Relaxed structures from a DFT study of the aqueous oxidation of the Ge-H bond of GeH(GeH3)F-H (a cluster model of germanium) by H2O2; 3 further explicit waters

They can include metastable forms and fragments. Learned potentials proposed many of the starting structures.

The reactants' complex (1 F, 2 Ge, 13 H and 5 O atoms, singlet), relaxed in B3LYP-D4 in a continuum of water:
21
pbc="F F F"
F 0.635 -1.515 3.224
Ge -0.265 -0.621 1.874
Ge -1.616 -2.42 0.947
H 0.945 -0.108 1.084
O -1.512 0.861 0.124
O -1.721 0.38 -1.217
O 2.335 1.225 -1.074
O 0.598 -0.815 -1.825
O 0.222 2.836 -0.264
H -0.963 0.461 2.713
H -0.979 -2.965 -0.344
H -1.681 -3.556 1.988
H -3.042 -1.928 0.647
H 1.276 -0.155 -1.552
H -0.868 -0.101 -1.427
H 2.937 1.547 -1.765
H 1.011 2.342 -0.59
H 0.713 -1.563 -1.22
H 2.909 1.007 -0.322
H -0.912 1.655 -0.013
H -0.022 3.431 -0.989

The products' complex (1 F, 2 Ge, 13 H and 5 O atoms, singlet), relaxed in B3LYP-D4 in a continuum of water:
21
pbc="F F F"
F 0.163 -2.152 -0.425
Ge -0.79 -1.053 -1.531
Ge 0.868 0.045 -2.944
H -1.049 0.903 -0.254
O -0.05 2.249 0.003
O -1.596 0.079 -0.392
O -2.014 -0.528 2.25
O 0.655 -1.277 2.186
O 1.859 1.093 1.557
H -1.892 -1.996 -2.032
H 0.213 1.29 -3.562
H 1.311 -0.94 -4.036
H 2.049 0.437 -2.045
H 0.371 2.506 -0.831
H -1.967 -0.357 1.278
H -0.288 -1.037 2.352
H -2.634 -1.267 2.348
H 1.444 0.237 1.842
H 0.62 -1.684 1.299
H 2.043 1.572 2.379
H 0.684 1.88 0.561

An intermediate (1 F, 2 Ge, 13 H and 5 O atoms, singlet), relaxed in B3LYP-D4 in a continuum of water:
21
pbc="F F F"
F -2.716 -0.92 0.256
Ge -1.243 -0.959 -0.951
Ge -0.805 1.432 -1.028
H -0.385 -1.899 -0.099
O 1.417 1.344 2.202
O 1.113 -0.032 1.913
O -1.491 -0.09 2.516
O 0.718 -1.193 -2.36
O 2.534 -0.65 -0.428
H -1.977 -1.616 -2.126
H -1.027 1.942 -2.466
H 0.652 1.73 -0.629
H -1.757 2.174 -0.071
H 1.307 1.777 1.334
H 0.126 -0.082 2.094
H -1.779 0.815 2.711
H -2.035 -0.37 1.745
H 0.79 -0.533 -3.068
H 1.458 -0.99 -1.727
H 1.998 -0.478 0.379
H 3.101 -1.402 -0.197

An intermediate (1 F, 2 Ge, 13 H and 5 O atoms, singlet), relaxed in B3LYP-D4 in a continuum of water:
21
pbc="F F F"
F 2.448 0.884 0.724
Ge 1.269 0.278 -0.848
Ge 0.778 -1.774 0.378
H 2.489 0.27 -1.786
O -0.091 -0.064 -2.306
O 0.018 -1.415 -2.824
O -1.663 0.543 1.582
O -2.249 0.213 -0.82
O 0.521 1.539 2.331
H 0.526 1.614 -0.675
H 1.795 -2.876 0.005
H 0.883 -1.543 1.899
H -0.636 -2.309 0.071
H -1.466 0.074 -1.442
H 0.613 -1.301 -3.586
H -1.706 -0.339 1.992
H -0.727 0.961 1.824
H -1.849 0.427 0.539
H -2.725 0.986 -1.162
H 0.463 2.507 2.35
H 1.31 1.324 1.753
